Relaxed structures: Sc2SbBi

In Sc2SbBi, one Sc atom in 16 was replaced by Ti, Y or Cd. All runs used one cell of 32 atoms, in which the atoms and the lattice relaxed.

Sc2SbBi (P63/mmc), relaxed in r2SCAN+SOC:
{"group": "P6_3/mmc", "cell": {"a": 4.208, "c": 13.807}, "sites": [["Bi", "2c", "1/3", "2/3", 0.25], ["Sb", "2a", 0, 0, 0], ["Sc", "4f", "1/3", "2/3", 0.6196]]}

Ti substituting for Sc in Sc2SbBi (P63/mmc), 1 in 16, relaxed in r2SCAN:
{"group": "P3m1", "cell": {"a": 8.394, "c": 13.759}, "sites": [["Bi", "1a", 0, 0, 0.2499], ["Bi", "1c", "2/3", "1/3", 0.7493], ["Bi", "3d", 0.1639, 0.3278, 0.7468], ["Bi", "3d", 0.5006, 0.0012, 0.2511], ["Sb", "1b", "1/3", "2/3", 0.5], ["Sb", "1b", "1/3", "2/3", 0.9981], ["Sb", "3d", 0.3254, 0.1627, 0.5034], ["Sb", "3d", 0.3333, 0.1667, 0.9994], ["Sc", "1a", 0, 0, 0.8792], ["Sc", "1c", "2/3", "1/3", 0.1201], ["Sc", "1c", "2/3", "1/3", 0.3845], ["Sc", "3d", 0.1664, 0.3327, 0.3809], ["Sc", "3d", 0.1668, 0.3337, 0.1197], ["Sc", "3d", 0.5, 0.0001, 0.6191], ["Sc", "3d", 0.5007, 0.0015, 0.8792], ["Ti", "1a", 0, 0, 0.6201]]}

Ti substituting for Sc in Sc2SbBi (P63/mmc), 1 in 16, relaxed in PBEsol:
{"group": "P3m1", "cell": {"a": 8.278, "c": 13.629}, "sites": [["Bi", "1a", 0, 0, 0.2501], ["Bi", "1c", "2/3", "1/3", 0.7494], ["Bi", "3d", 0.1637, 0.3274, 0.7466], ["Bi", "3d", 0.5008, 0.0017, 0.2512], ["Sb", "1b", "1/3", "2/3", 0.5001], ["Sb", "1b", "1/3", "2/3", 0.9985], ["Sb", "3d", 0.3249, 0.1625, 0.5033], ["Sb", "3d", 0.3333, 0.1667, 0.9994], ["Sc", "1a", 0, 0, 0.8801], ["Sc", "1c", "2/3", "1/3", 0.1192], ["Sc", "1c", "2/3", "1/3", 0.3857], ["Sc", "3d", 0.1665, 0.333, 0.381], ["Sc", "3d", 0.1668, 0.3337, 0.1192], ["Sc", "3d", 0.5002, 0.0004, 0.6186], ["Sc", "3d", 0.5003, 0.0006, 0.8798], ["Ti", "1a", 0, 0, 0.6194]]}

Y substituting for Sc in Sc2SbBi (P63/mmc), 1 in 16, relaxed in r2SCAN:
{"group": "P3m1", "cell": {"a": 8.447, "c": 13.885}, "sites": [["Bi", "1a", 0, 0, 0.25], ["Bi", "1c", "2/3", "1/3", 0.7507], ["Bi", "3d", 0.0015, 0.5007, 0.2488], ["Bi", "3d", 0.1698, 0.3396, 0.7536], ["Sb", "1b", "1/3", "2/3", 0.0013], ["Sb", "1b", "1/3", "2/3", 0.5001], ["Sb", "3d", 0.3331, 0.1665, 0.0008], ["Sb", "3d", 0.3421, 0.171, 0.4961], ["Sc", "1a", 0, 0, 0.8819], ["Sc", "1c", "2/3", "1/3", 0.1195], ["Sc", "1c", "2/3", "1/3", 0.3754], ["Sc", "3d", 0.1666, 0.3332, 0.1197], ["Sc", "3d", 0.1671, 0.3341, 0.3796], ["Sc", "3d", 0.5, 0, 0.6202], ["Sc", "3d", 0.5002, 0.0004, 0.8822], ["Y", "1a", 0, 0, 0.6183]]}

Y substituting for Sc in Sc2SbBi (P63/mmc), 1 in 16, relaxed in PBEsol:
{"group": "P3m1", "cell": {"a": 8.337, "c": 13.725}, "sites": [["Bi", "1a", 0, 0, 0.2499], ["Bi", "1c", "2/3", "1/3", 0.7506], ["Bi", "3d", 0.0018, 0.5009, 0.2488], ["Bi", "3d", 0.1702, 0.3403, 0.7538], ["Sb", "1b", "1/3", "2/3", 0.0011], ["Sb", "1b", "1/3", "2/3", 0.5], ["Sb", "3d", 0.3328, 0.1664, 0.0009], ["Sb", "3d", 0.3426, 0.1713, 0.496], ["Sc", "1a", 0, 0, 0.882], ["Sc", "1c", "2/3", "1/3", 0.119], ["Sc", "1c", "2/3", "1/3", 0.3752], ["Sc", "3d", 0.0001, 0.5, 0.6196], ["Sc", "3d", 0.1666, 0.3332, 0.1192], ["Sc", "3d", 0.1669, 0.3338, 0.3803], ["Sc", "3d", 0.5006, 0.0012, 0.8829], ["Y", "1a", 0, 0, 0.6179]]}

Cd substituting for Sc in Sc2SbBi (P63/mmc), 1 in 16, relaxed in r2SCAN:
{"group": "P3m1", "cell": {"a": 8.448, "c": 13.816}, "sites": [["Bi", "1a", 0, 0, 0.2498], ["Bi", "1c", "2/3", "1/3", 0.749], ["Bi", "3d", 0.0013, 0.5006, 0.2492], ["Bi", "3d", 0.1729, 0.3458, 0.7523], ["Cd", "1a", 0, 0, 0.6279], ["Sb", "1b", "1/3", "2/3", 0.0001], ["Sb", "1b", "1/3", "2/3", 0.4992], ["Sb", "3d", 0.331, 0.1655, 0.0004], ["Sb", "3d", 0.336, 0.168, 0.4984], ["Sc", "1a", 0, 0, 0.8746], ["Sc", "1c", "2/3", "1/3", 0.119], ["Sc", "1c", "2/3", "1/3", 0.3787], ["Sc", "3d", 0.1659, 0.3318, 0.3812], ["Sc", "3d", 0.1671, 0.3342, 0.1196], ["Sc", "3d", 0.5007, 0.0013, 0.6179], ["Sc", "3d", 0.5014, 0.0029, 0.8816]]}

Cd substituting for Sc in Sc2SbBi (P63/mmc), 1 in 16, relaxed in PBEsol:
{"group": "P3m1", "cell": {"a": 8.335, "c": 13.679}, "sites": [["Bi", "1a", 0, 0, 0.2493], ["Bi", "1c", "2/3", "1/3", 0.7481], ["Bi", "3d", 0.0005, 0.5002, 0.2495], ["Bi", "3d", 0.1749, 0.3499, 0.7523], ["Cd", "1a", 0, 0, 0.6304], ["Sb", "1b", "1/3", "2/3", 0.4988], ["Sb", "1b", "1/3", "2/3", 0.9987], ["Sb", "3d", 0.3294, 0.1647, 0.0007], ["Sb", "3d", 0.3338, 0.1669, 0.4988], ["Sc", "1a", 0, 0, 0.8751], ["Sc", "1c", "2/3", "1/3", 0.1182], ["Sc", "1c", "2/3", "1/3", 0.3792], ["Sc", "3d", 0.1659, 0.3319, 0.3809], ["Sc", "3d", 0.1679, 0.3358, 0.1192], ["Sc", "3d", 0.5008, 0.0016, 0.6165], ["Sc", "3d", 0.503, 0.006, 0.8829]]}

Cd substituting for Sc in Sc2SbBi (P63/mmc), 1 in 16, relaxed in r2SCAN+SOC:
{"group": "P3m1", "cell": {"a": 8.441, "c": 13.815}, "sites": [["Bi", "1a", 0, 0, 0.2498], ["Bi", "1c", "2/3", "1/3", 0.7489], ["Bi", "3d", 0.001, 0.5005, 0.2492], ["Bi", "3d", 0.1731, 0.3463, 0.7524], ["Cd", "1a", 0, 0, 0.6276], ["Sb", "1b", "1/3", "2/3", 0.0001], ["Sb", "1b", "1/3", "2/3", 0.4992], ["Sb", "3d", 0.3307, 0.1653, 0.0003], ["Sb", "3d", 0.3359, 0.168, 0.4984], ["Sc", "1a", 0, 0, 0.8748], ["Sc", "1c", "2/3", "1/3", 0.1187], ["Sc", "1c", "2/3", "1/3", 0.3788], ["Sc", "3d", 0.1658, 0.3316, 0.3813], ["Sc", "3d", 0.1672, 0.3345, 0.1195], ["Sc", "3d", 0.5007, 0.0014, 0.6175], ["Sc", "3d", 0.5015, 0.0031, 0.882]]}
